Relaxed structures: R-3m Pt2Te3(0001) on Pm-3m CoAl(111)

7 cells of Pt2Te3(0001) on 7 of CoAl(111), with [14-50] along [2-31]; the film is strained by −0.8% and −0.8% in the plane and +1.4% along its normal. The learned potential PET-MAD placed the film on the substrate, for up to three pairs of terminations. DFT then relaxed up to 6 Å on each side of the interface, with the rest of the substrate held and the rest of the film rigid, and the same atoms of each slab alone.

The interface (56 Al, 56 Co, 28 Pt and 42 Te atoms), relaxed in r2SCAN+rVV10:
182
Lattice="-1.9916 10.3485 0 -7.9663 -6.899 0 0 0 43.2" pbc="T T F"
Al -5.976 -3.45 7.145
Al -7.967 0 7.145
Al -3.984 0 7.145
Al -0.001 -0.001 7.145
Al -5.976 3.449 7.145
Al -1.992 3.449 7.145
Al -3.984 6.899 7.145
Co -7.966 -4.601 7.983
Co -5.975 -1.151 7.983
Co -1.992 -1.151 7.983
Co -7.966 2.298 7.983
Co -3.983 2.298 7.983
Co -5.975 5.748 7.983
Co -1.992 5.748 7.983
Al -7.967 -2.299 8.651
Al -3.984 -2.299 8.651
Al -5.976 1.15 8.651
Al -1.993 1.15 8.651
Al -7.967 4.6 8.651
Al -3.984 4.6 8.651
Al -1.993 8.049 8.651
Co -5.974 -3.449 9.58
Co -7.966 0.001 9.58
Co -3.983 0.001 9.58
Co 0 0.001 9.58
Co -5.974 3.45 9.58
Co -1.991 3.45 9.58
Co -3.983 6.9 9.58
Al -7.967 -4.599 10.347
Al -5.975 -1.149 10.347
Al -1.992 -1.149 10.347
Al -7.967 2.3 10.347
Al -3.983 2.3 10.347
Al -5.975 5.749 10.347
Al -1.992 5.75 10.347
Co -7.966 -2.3 11.166
Co -3.983 -2.3 11.166
Co -5.975 1.15 11.166
Co -1.992 1.15 11.166
Co -7.966 4.599 11.166
Co -3.983 4.599 11.166
Co -1.992 8.049 11.166
Al -5.976 -3.45 11.972
Al -7.967 0 11.972
Al -3.984 0 11.972
Al -0.001 0 11.972
Al -5.976 3.449 11.972
Al -1.992 3.449 11.972
Al -3.984 6.899 11.972
Co -7.966 -4.599 12.776
Co -5.975 -1.15 12.776
Co -1.992 -1.15 12.776
Co -7.966 2.3 12.776
Co -3.983 2.3 12.776
Co -5.975 5.749 12.776
Co -1.992 5.749 12.776
Al -7.966 -2.3 13.589
Al -3.983 -2.3 13.589
Al -5.975 1.15 13.589
Al -1.992 1.15 13.589
Al -7.966 4.599 13.589
Al -3.983 4.599 13.589
Al -1.992 8.049 13.589
Co -5.975 -3.449 14.394
Co -7.969 0.005 14.409
Co -3.984 -0.002 14.396
Co -1.991 3.45 14.396
Co -5.976 3.451 14.396
Co -3.979 6.899 14.409
Co -1.994 10.344 14.409
Al -7.97 -4.603 15.23
Al -1.99 -1.156 15.228
Al -5.977 -1.146 15.231
Al -7.973 2.299 15.229
Al -3.984 2.299 15.218
Al -5.971 5.749 15.23
Al -1.989 5.755 15.228
Co -7.977 -2.289 16.018
Co -3.971 -2.297 16.018
Co -1.997 1.135 16.01
Co -5.985 1.159 16.01
Co -7.972 4.587 16.017
Co -3.971 4.601 16.009
Co -1.994 8.048 16.04
Al -5.976 -3.45 16.793
Al -3.995 -0.001 16.824
Al -1.989 3.441 16.821
Al -5.972 3.454 16.822
Al -7.951 0.002 16.876
Al -0.011 0.013 16.874
Al -3.993 6.882 16.874
Co -7.978 -4.597 17.641
Co -5.972 -1.144 17.645
Co -3.983 2.297 17.613
Co -5.972 5.737 17.645
Co -2.016 -1.151 17.677
Co -7.957 2.318 17.677
Co -1.987 5.729 17.677
Al -4.032 -2.376 18.511
Al -7.886 -2.303 18.509
Al -5.905 1.148 18.485
Al -2.026 1.21 18.485
Al -4.024 4.535 18.481
Al -8.013 4.678 18.512
Al -1.995 8.046 18.453
Co -5.981 -3.444 19.126
Co -3.943 -0.09 19.177
Co -6.074 3.459 19.17
Co -1.948 3.526 19.171
Co -7.993 0.103 19.294
Co -3.89 6.86 19.292
Co -2.068 10.276 19.285
Te -2.096 -1.279 20.361
Te -8.02 2.46 20.362
Te -1.824 5.71 20.363
Te -5.148 0.324 21.288
Te -1.699 2.269 21.28
Te -5.097 4.283 21.277
Te -5.97 -3.46 21.483
Pt -0.83 -0.016 22.315
Pt -7.557 0.725 22.316
Pt -3.555 6.175 22.317
Pt -3.981 2.291 22.701
Pt -8.221 -3.099 22.844
Pt -4.529 -1.691 22.844
Pt -7.143 4.756 22.843
Te -1.985 8.048 23.399
Te -3.025 0.134 24
Te -6.325 2.545 24.003
Te -2.585 4.199 23.997
Te -7.42 -5.43 24.053
Te -6.965 -1.208 24.067
Te -5.522 6.622 24.065
Te -5.976 -3.48 26.679
Te -5.407 0.462 26.679
Te -1.709 1.94 26.679
Te -8.537 2.926 26.679
Te -4.838 4.404 26.679
Te -1.14 5.883 26.679
Te -4.269 8.346 26.679
Pt -8.252 -3.152 27.905
Pt -4.553 -1.674 27.905
Pt -0.855 -0.195 27.905
Pt -7.683 0.79 27.905
Pt -3.984 2.269 27.905
Pt -7.114 4.733 27.905
Pt -3.415 6.211 27.905
Pt -7.397 -5.287 29.387
Pt -6.828 -1.345 29.387
Pt -3.129 0.134 29.387
Pt -6.259 2.598 29.387
Pt -2.56 4.076 29.387
Pt -5.69 6.54 29.387
Pt -1.991 8.018 29.387
Te -5.974 -3.48 30.612
Te -5.405 0.462 30.612
Te -1.707 1.94 30.612
Te -8.535 2.926 30.612
Te -4.836 4.404 30.612
Te -1.138 5.883 30.612
Te -4.267 8.347 30.612
Te -8.256 -3.162 33.329
Te -4.557 -1.684 33.329
Te -0.859 -0.205 33.329
Te -7.687 0.78 33.329
Te -3.988 2.259 33.329
Te -7.118 4.723 33.329
Te -3.419 6.201 33.329
Pt -7.403 -5.297 34.721
Pt -6.834 -1.355 34.721
Pt -3.135 0.123 34.721
Pt -6.265 2.587 34.721
Pt -2.566 4.066 34.721
Pt -5.696 6.53 34.721
Pt -1.997 8.008 34.721
Te -5.981 -3.49 36.134
Te -5.412 0.452 36.134
Te -1.714 1.93 36.134
Te -8.542 2.916 36.134
Te -4.843 4.394 36.134
Te -1.145 5.873 36.134
Te -4.274 8.336 36.134

The strained slab of R-3m Pt2Te3(0001) alone (28 Pt and 42 Te atoms), relaxed in r2SCAN+rVV10:
70
Lattice="-1.9916 10.3485 0 -7.9663 -6.899 0 0 0 28" pbc="T T F"
Te -5.992 -3.446 6.549
Te -2.293 -1.967 6.549
Te -5.423 0.497 6.549
Te -1.724 1.975 6.549
Te -8.553 2.961 6.549
Te -4.854 4.439 6.549
Te -1.155 5.917 6.549
Pt -8.267 -3.117 7.949
Pt -4.568 -1.638 7.949
Pt -0.87 -0.16 7.949
Pt -7.698 0.826 7.949
Pt -3.999 2.304 7.949
Pt -7.129 4.768 7.949
Pt -3.43 6.246 7.949
Te -7.413 -5.252 9.329
Te -6.844 -1.31 9.329
Te -3.146 0.169 9.329
Te -6.275 2.633 9.329
Te -2.577 4.111 9.329
Te -5.706 6.575 9.329
Te -2.008 8.053 9.329
Te -5.979 -3.44 12.034
Te -2.28 -1.962 12.034
Te -5.41 0.502 12.034
Te -1.711 1.981 12.034
Te -8.54 2.966 12.034
Te -4.841 4.445 12.034
Te -1.142 5.923 12.034
Pt -8.254 -3.112 13.26
Pt -4.556 -1.633 13.26
Pt -0.857 -0.155 13.26
Pt -7.685 0.831 13.26
Pt -3.987 2.309 13.26
Pt -7.116 4.773 13.26
Pt -3.418 6.251 13.26
Pt -7.399 -5.247 14.742
Pt -6.83 -1.304 14.742
Pt -3.132 0.174 14.742
Pt -6.261 2.638 14.742
Pt -2.563 4.116 14.742
Pt -5.692 6.58 14.742
Pt -1.994 8.059 14.742
Te -5.977 -3.44 15.967
Te -2.278 -1.961 15.967
Te -5.408 0.503 15.967
Te -1.709 1.981 15.967
Te -8.537 2.967 15.967
Te -4.839 4.445 15.967
Te -1.14 5.923 15.967
Te -8.258 -3.122 18.684
Te -4.56 -1.643 18.684
Te -0.861 -0.165 18.684
Te -7.689 0.821 18.684
Te -3.991 2.299 18.684
Te -7.12 4.763 18.684
Te -3.422 6.241 18.684
Pt -7.406 -5.257 20.076
Pt -6.837 -1.315 20.076
Pt -3.138 0.164 20.076
Pt -6.268 2.628 20.076
Pt -2.569 4.106 20.076
Pt -5.699 6.57 20.076
Pt -2 8.048 20.076
Te -5.984 -3.45 21.489
Te -2.285 -1.972 21.489
Te -5.415 0.492 21.489
Te -1.716 1.971 21.489
Te -8.545 2.956 21.489
Te -4.846 4.435 21.489
Te -1.147 5.913 21.489

The interface (56 Al, 56 Co, 28 Pt and 42 Te atoms), relaxed in r2SCAN+rVV10:
182
Lattice="-1.9916 10.3485 0 -7.9663 -6.899 0 0 0 43.2" pbc="T T F"
Co -7.967 -2.3 7.08
Co -3.984 -2.3 7.08
Co -5.975 1.15 7.08
Co -1.992 1.15 7.08
Co -7.967 4.599 7.08
Co -3.984 4.599 7.08
Co -1.992 8.049 7.08
Al -5.975 -3.449 7.69
Al -7.967 0 7.69
Al -3.983 0 7.69
Al 0 0 7.69
Al -5.975 3.45 7.69
Al -1.992 3.45 7.69
Al -3.983 6.899 7.69
Co -7.966 -4.599 8.531
Co -5.974 -1.15 8.531
Co -1.991 -1.15 8.531
Co -7.966 2.3 8.531
Co -3.982 2.3 8.531
Co -5.974 5.749 8.531
Co -1.991 5.749 8.531
Al -7.967 -2.3 9.36
Al -3.983 -2.3 9.36
Al -5.975 1.15 9.36
Al -1.992 1.15 9.36
Al -7.967 4.599 9.36
Al -3.983 4.599 9.36
Al -1.992 8.049 9.36
Co -5.974 -3.449 10.188
Co -7.966 0 10.188
Co -3.983 0 10.188
Co 0 0 10.188
Co -5.974 3.45 10.188
Co -1.991 3.45 10.188
Co -3.983 6.899 10.188
Al -7.967 -4.599 10.954
Al -5.975 -1.15 10.954
Al -1.992 -1.15 10.954
Al -7.967 2.3 10.954
Al -3.983 2.3 10.954
Al -5.975 5.749 10.954
Al -1.992 5.749 10.954
Co -7.966 -2.3 11.79
Co -3.983 -2.3 11.79
Co -5.974 1.15 11.79
Co -1.991 1.15 11.79
Co -7.966 4.6 11.79
Co -3.983 4.599 11.79
Co -1.991 8.049 11.79
Al -5.975 -3.449 12.588
Al -7.966 0 12.588
Al -3.983 0 12.588
Al 0 0 12.588
Al -5.975 3.45 12.588
Al -1.992 3.45 12.588
Al -3.983 6.899 12.588
Co -7.966 -4.599 13.401
Co -5.975 -1.15 13.401
Co -1.992 -1.15 13.401
Co -7.966 2.3 13.401
Co -3.983 2.3 13.401
Co -5.975 5.749 13.401
Co -1.992 5.749 13.401
Al -7.966 -2.307 14.213
Al -3.99 -2.308 14.216
Al -5.978 1.159 14.224
Al -1.988 1.157 14.221
Al -7.965 4.597 14.231
Al -3.989 4.593 14.224
Al -1.985 8.05 14.213
Co -5.98 -3.465 15.033
Co -7.962 0.002 15.026
Co -3.986 0.009 15.009
Co -1.992 3.446 15.031
Co -9.948 3.453 15.03
Co -5.98 3.451 15.045
Co -3.987 6.889 15.016
Al -5.979 -1.152 15.815
Al -1.994 -1.149 15.788
Al -1.993 5.744 15.814
Al -7.964 -4.608 15.878
Al -7.962 2.301 15.882
Al -3.983 2.308 15.872
Al -5.983 5.741 15.876
Co -7.967 -2.314 16.611
Co -4 -2.318 16.62
Co -1.985 1.164 16.64
Co -1.979 8.046 16.611
Co -5.976 1.167 16.653
Co -7.967 4.59 16.683
Co -3.993 4.594 16.651
Al -3.986 0.005 17.449
Al -5.993 -3.449 17.549
Al -7.962 0.007 17.531
Al -1.98 3.44 17.545
Al -4.011 6.909 17.487
Al -1.995 10.321 17.523
Al -5.957 3.446 17.565
Co -2.004 -1.168 18.069
Co -5.97 -1.148 18.132
Co -1.993 5.76 18.125
Co -7.966 -4.645 18.349
Co -3.961 2.317 18.33
Co -7.96 2.283 18.382
Co -6.004 5.762 18.354
Al -7.983 -2.261 18.973
Al -3.953 -2.15 19.043
Al -2.116 0.957 19.04
Al -3.936 4.794 19.044
Al -2.087 8.018 19.003
Al -5.83 1.012 19.063
Al -7.978 4.554 19.075
Te -0.284 1.422 20.882
Te -7.519 2.032 20.927
Te -3.537 3.037 20.907
Te -6.433 6.02 20.908
Te -4.082 -0.573 21.396
Te -3.002 7.503 21.446
Te -7.794 -1.84 21.514
Pt -8.086 4.196 22.445
Pt -5.024 1.643 22.616
Pt -1.266 3.188 22.646
Pt -4.403 5.588 22.605
Pt -8.708 0.278 22.749
Pt -5.563 -2.233 22.835
Pt -1.881 -0.81 22.865
Te -5.856 3.809 23.861
Te -6.93 -4.131 24.035
Te -9.509 2.466 24.04
Te -2.667 1.367 24.052
Te -2.216 5.238 24.072
Te -3.368 -2.677 24.203
Te -6.443 0.031 24.155
Te -7.827 -1.924 26.726
Te -4.129 -0.446 26.726
Te -0.43 1.033 26.726
Te -7.258 2.018 26.726
Te -3.56 3.497 26.726
Te -6.689 5.961 26.726
Te -2.991 7.439 26.726
Pt -5.551 -2.252 27.952
Pt -1.852 -0.774 27.952
Pt -8.681 0.212 27.952
Pt -4.982 1.69 27.952
Pt -1.283 3.169 27.952
Pt -8.112 4.154 27.952
Pt -4.413 5.633 27.952
Pt -6.973 -4.057 29.434
Pt -3.274 -2.579 29.434
Pt -6.404 -0.115 29.434
Pt -2.705 1.363 29.434
Pt -9.534 2.349 29.434
Pt -5.835 3.827 29.434
Pt -2.136 5.306 29.434
Te -7.827 -1.922 30.659
Te -4.128 -0.443 30.659
Te -0.429 1.035 30.659
Te -7.258 2.021 30.659
Te -3.559 3.499 30.659
Te -6.689 5.963 30.659
Te -2.99 7.441 30.659
Te -5.544 -2.26 33.376
Te -1.846 -0.782 33.376
Te -8.674 0.204 33.376
Te -4.975 1.682 33.376
Te -1.277 3.16 33.376
Te -8.105 4.146 33.376
Te -4.406 5.624 33.376
Pt -6.967 -4.068 34.767
Pt -3.269 -2.59 34.767
Pt -6.398 -0.126 34.767
Pt -2.7 1.353 34.767
Pt -9.528 2.338 34.767
Pt -5.829 3.817 34.767
Pt -2.131 5.295 34.767
Te -7.821 -1.933 36.181
Te -4.123 -0.455 36.181
Te -0.424 1.024 36.181
Te -7.252 2.009 36.181
Te -3.554 3.487 36.181
Te -6.683 5.951 36.181
Te -2.985 7.43 36.181
